Relaxed crystal structures

CsSc3S5 (C2/m), relaxed in r2SCAN+rVV10:
{"group": "C2/m", "cell": {"a": 18.683, "b": 3.751, "c": 12.862, "beta": 109.53}, "sites": [["Sc", "2a", 0, 0, 0], ["Sc", "4i", 0.0101, 0.5, 0.265], ["Sc", "2c", 0, 0, 0.5], ["Sc", "4i", 0.1681, 0.5, -0.0028], ["S", "4i", 0.0818, 0.5, 0.1188], ["S", "4i", 0.0896, 0, 0.3779], ["S", "4i", 0.0768, 0.5, 0.6253], ["S", "4i", 0.079, 0, 0.8711], ["S", "4i", 0.2443, 0, 0.1132], ["Cs", "4i", 0.2588, 0.5, 0.3441]]}

CsSc2S3 (P-3m1), relaxed in r2SCAN+rVV10:
{"group": "P-3m1", "cell": {"a": 3.776, "c": 10.962}, "sites": [["Cs", "1a", 0, 0, 0], ["S", "2d", "1/3", "2/3", 0.2358], ["Sc", "2d", "1/3", "2/3", 0.639], ["S", "1b", 0, 0, 0.5]]}

Sc2GeS4 (P21/m), relaxed in r2SCAN+rVV10:
{"group": "P2_1/m", "cell": {"a": 6.384, "b": 7.418, "c": 6.562, "beta": 107.49}, "sites": [["Ge", "2e", 0.4567, 0.25, 0.4885], ["Sc", "2e", -0.0053, 0.25, -0.0046], ["Sc", "2b", 0.5, 0, 0], ["S", "2e", 0.7377, 0.25, 0.2187], ["S", "2e", 0.26, 0.25, 0.7642], ["S", "4f", 0.2406, 0.0075, 0.2372]]}

Cs3Sc6S10 (Pm), relaxed in r2SCAN+rVV10:
{"group": "Pm", "cell": {"a": 6.505, "b": 3.785, "c": 19.418, "beta": 96.68}, "sites": [["Cs", "1a", 0, 0, 0], ["Cs", "1b", 0.5007, 0.5, 0.0002], ["S", "1a", 0.7086, 0, 0.1252], ["S", "1b", 0.2094, 0.5, 0.125], ["Sc", "1a", 0.4002, 0, 0.2023], ["Sc", "1b", 0.9044, 0.5, 0.2023], ["S", "1a", 0.0935, 0, 0.272], ["S", "1b", 0.5914, 0.5, 0.2715], ["Cs", "1a", 0.8007, 0, 0.4025], ["S", "1a", 0.5152, 0, 0.5541], ["S", "1b", 0.0146, 0.5, 0.5541], ["Sc", "1a", 0.2049, 0, 0.6194], ["Sc", "1b", 0.7023, 0.5, 0.6196], ["S", "1a", 0.9, 0, 0.704], ["S", "1b", 0.3991, 0.5, 0.7039], ["Sc", "1a", 0.5945, 0, 0.7857], ["Sc", "1b", 0.0944, 0.5, 0.7859], ["S", "1a", 0.2845, 0, 0.8545], ["S", "1b", 0.7843, 0.5, 0.8544]]}

Cs2Sc6S9 (P-31m), relaxed in r2SCAN+rVV10:
{"group": "P-31m", "cell": {"a": 6.47, "c": 22.442}, "sites": [["Cs", "1a", 0, 0, 0], ["S", "6k", 0.3339, 0, 0.1239], ["Sc", "6k", 0.6666, 0, 0.1811], ["S", "2e", 0, 0, 0.2536], ["S", "4h", "1/3", "2/3", 0.2536], ["Sc", "6k", 0.3333, 0, 0.3231], ["S", "6k", 0.6667, 0, 0.3844], ["Cs", "1b", 0, 0, 0.5], ["Cs", "2d", "1/3", "2/3", 0.5]]}

Cs9Sc20S32 (P-3m1), relaxed in r2SCAN+rVV10:
{"group": "P-3m1", "cell": {"a": 7.531, "c": 30.501}, "sites": [["Cs", "1a", 0, 0, 0], ["S", "2d", "2/3", "1/3", 0.0927], ["S", "6i", 0.1656, 0.8344, 0.0936], ["Sc", "2c", 0, 0, 0.1364], ["Sc", "6i", 0.5008, 0.4992, 0.1337], ["S", "2d", "1/3", "2/3", 0.1878], ["S", "6i", 0.8327, 0.1673, 0.1882], ["Sc", "2d", "2/3", "1/3", 0.239], ["Sc", "6i", 0.1668, 0.8332, 0.239], ["S", "2c", 0, 0, 0.2835], ["S", "6i", 0.4998, 0.5002, 0.2837], ["Cs", "2d", "1/3", "2/3", 0.369], ["Cs", "6i", 0.8333, 0.1667, 0.369], ["S", "2d", "2/3", "1/3", 0.4536], ["S", "6i", 0.1667, 0.8333, 0.4536], ["Sc", "1b", 0, 0, 0.5], ["Sc", "3f", 0.5, 0, 0.5]]}

Cs7Sc15S24 (P-31m), relaxed in r2SCAN+rVV10:
{"group": "P-31m", "cell": {"a": 6.52, "c": 30.474}, "sites": [["Cs", "1a", 0, 0, 0], ["S", "6k", 0.3318, 0, 0.0929], ["Sc", "2e", 0, 0, 0.1359], ["Sc", "4h", "1/3", "2/3", 0.1339], ["S", "6k", 0.6656, 0, 0.1878], ["Sc", "6k", 0.3334, 0, 0.2387], ["S", "2e", 0, 0, 0.2835], ["S", "4h", "1/3", "2/3", 0.2835], ["Cs", "6k", 0.6667, 0, 0.3688], ["S", "6k", 0.3333, 0, 0.4535], ["Sc", "1b", 0, 0, 0.5], ["Sc", "2d", "1/3", "2/3", 0.5]]}

K13Sc24S40 (P3m1), relaxed in r2SCAN+rVV10:
{"group": "P3m1", "cell": {"a": 7.51, "c": 35.402}, "sites": [["K", "1b", "1/3", "2/3", 0], ["S", "1a", 0, 0, 0.0664], ["S", "3d", 0.4997, 0.5003, 0.0664], ["Sc", "1c", "2/3", "1/3", 0.1016], ["Sc", "3d", 0.1655, 0.8345, 0.102], ["S", "1b", "1/3", "2/3", 0.1483], ["S", "3d", 0.833, 0.167, 0.1482], ["Sc", "1a", 0, 0, 0.1918], ["Sc", "3d", 0.5, 0.5, 0.192], ["S", "1c", "2/3", "1/3", 0.2309], ["S", "3d", 0.1666, 0.8334, 0.2309], ["K", "1b", "1/3", "2/3", 0.2935], ["K", "3d", 0.8334, 0.1666, 0.2936], ["S", "1a", 0, 0, 0.356], ["S", "3d", 0.5, 0.5, 0.356], ["Sc", "1c", "2/3", "1/3", 0.3961], ["Sc", "3d", 0.1667, 0.8333, 0.3961], ["S", "1b", "1/3", "2/3", 0.4363], ["S", "3d", 0.8333, 0.1667, 0.4363], ["K", "1a", 0, 0, 0.4989], ["K", "3d", 0.5, 0.5, 0.4989], ["S", "1c", "2/3", "1/3", 0.5616], ["S", "3d", 0.1667, 0.8333, 0.5616], ["Sc", "1b", "1/3", "2/3", 0.6017], ["Sc", "3d", 0.8333, 0.1667, 0.6017], ["S", "1a", 0, 0, 0.6419], ["S", "3d", 0.5, 0.5, 0.6419], ["K", "1c", "2/3", "1/3", 0.7043], ["K", "3d", 0.1667, 0.8333, 0.7043], ["S", "1b", "1/3", "2/3", 0.767], ["S", "3d", 0.8331, 0.1669, 0.7669], ["Sc", "1a", 0, 0, 0.8059], ["Sc", "3d", 0.5001, 0.4999, 0.806], ["S", "1c", "2/3", "1/3", 0.85], ["S", "3d", 0.1658, 0.8342, 0.8495], ["Sc", "1b", "1/3", "2/3", 0.8937], ["Sc", "3d", 0.8343, 0.1657, 0.8968], ["S", "1a", 0, 0, 0.9322], ["S", "3d", 0.4984, 0.5016, 0.9313]]}

KScS2 (R-3m), relaxed in r2SCAN+rVV10:
{"group": "R-3m", "cell": {"a": 3.81, "c": 21.647}, "sites": [["K", "3a", 0, 0, 0], ["Sc", "3b", 0, 0, 0.5], ["S", "6c", 0, 0, 0.2314]]}

K13Sc24S40 (R-3m), relaxed in r2SCAN+rVV10:
{"group": "R-3m", "cell": {"a": 7.491, "c": 106.219}, "sites": [["K", "9e", 0.5, 0, 0], ["S", "6c", 0, 0, 0.3545], ["S", "18h", 0.8335, 0.1665, 0.0212], ["Sc", "6c", 0, 0, 0.7005], ["Sc", "18h", 0.1655, 0.8345, 0.034], ["S", "6c", 0, 0, 0.0487], ["S", "18h", 0.5, 0.5, 0.0487], ["Sc", "6c", 0, 0, 0.3971], ["Sc", "18h", 0.8343, 0.1657, 0.0637], ["S", "6c", 0, 0, 0.7429], ["S", "18h", 0.1669, 0.8331, 0.0761], ["K", "18h", 0.5003, 0.4997, 0.099], ["S", "6c", 0, 0, 0.4522], ["S", "18h", 0.834, 0.166, 0.1189], ["Sc", "6c", 0, 0, 0.799], ["Sc", "18h", 0.1656, 0.8344, 0.1323], ["S", "6c", 0, 0, 0.1458], ["S", "18h", 0.4996, 0.5004, 0.1457], ["K", "3b", 0, 0, 0.5], ["K", "9d", 0.5, 0, 0.5]]}

K13Sc24S40 (Cm), relaxed in r2SCAN+rVV10:
{"group": "Cm", "cell": {"a": 13.014, "b": 7.546, "c": 34.032, "beta": 93.66}, "sites": [["K", "2a", 0, 0, 0], ["Sc", "2a", 0.5, 0, -0.0002], ["S", "2a", 0.1774, 0, 0.0555], ["S", "2a", 0.6664, 0, 0.0485], ["S", "4b", 0.4253, 0.2311, 0.0502], ["Sc", "2a", 0.3459, 0, 0.0945], ["Sc", "2a", 0.8443, 0, 0.0903], ["Sc", "4b", 0.5988, 0.2501, 0.0932], ["S", "2a", 0.0155, 0, 0.1333], ["S", "2a", 0.5221, 0, 0.1364], ["S", "4b", 0.2729, 0.2585, 0.1344], ["K", "2a", 0.1977, 0, 0.1981], ["K", "2a", 0.6995, 0, 0.1999], ["K", "4b", 0.4488, 0.252, 0.1994], ["S", "2a", 0.375, 0, 0.2647], ["S", "2a", 0.8768, 0, 0.2653], ["S", "4b", 0.6274, 0.2525, 0.2649], ["Sc", "2a", 0.0492, 0, 0.3066], ["Sc", "2a", 0.5499, 0, 0.304], ["Sc", "4b", 0.301, 0.2516, 0.3065], ["S", "2a", 0.2243, 0, 0.3497], ["S", "2a", 0.7215, 0, 0.3495], ["S", "4b", 0.4758, 0.2454, 0.3495], ["Sc", "2a", 0.3984, 0, 0.3931], ["Sc", "4b", 0.6483, 0.2498, 0.3931], ["S", "2a", 0.075, 0, 0.4364], ["S", "2a", 0.5724, 0, 0.4364], ["S", "4b", 0.321, 0.2457, 0.4365], ["Sc", "2a", 0.2466, 0, 0.4819], ["Sc", "2a", 0.7476, 0, 0.4795], ["Sc", "4b", 0.4957, 0.2519, 0.4795], ["S", "2a", 0.4213, 0, 0.5211], ["S", "2a", 0.92, 0, 0.521], ["S", "4b", 0.6694, 0.2481, 0.5212], ["K", "2a", 0.0978, 0, 0.5866], ["K", "2a", 0.598, 0, 0.5868], ["K", "4b", 0.3481, 0.2502, 0.5865], ["S", "2a", 0.276, 0, 0.6514], ["S", "2a", 0.7758, 0, 0.6514], ["S", "4b", 0.5257, 0.2498, 0.6515], ["Sc", "2a", 0.4496, 0, 0.6934], ["Sc", "2a", 0.9495, 0, 0.6932], ["Sc", "4b", 0.6996, 0.2499, 0.6933], ["S", "2a", 0.1232, 0, 0.7347], ["S", "2a", 0.6237, 0, 0.7351], ["S", "4b", 0.3732, 0.2506, 0.735], ["K", "2a", 0.3007, 0, 0.7998], ["K", "2a", 0.8022, 0, 0.8013], ["K", "4b", 0.551, 0.2515, 0.8003], ["S", "2a", 0.4779, 0, 0.8638], ["S", "2a", 0.9844, 0, 0.8668], ["S", "4b", 0.7271, 0.2585, 0.8656], ["Sc", "2a", 0.1557, 0, 0.9096], ["Sc", "2a", 0.6541, 0, 0.9055], ["Sc", "4b", 0.4012, 0.2502, 0.9068], ["S", "2a", 0.3336, 0, 0.9516], ["S", "2a", 0.8225, 0, 0.9445], ["S", "4b", 0.5747, 0.231, 0.9499]]}
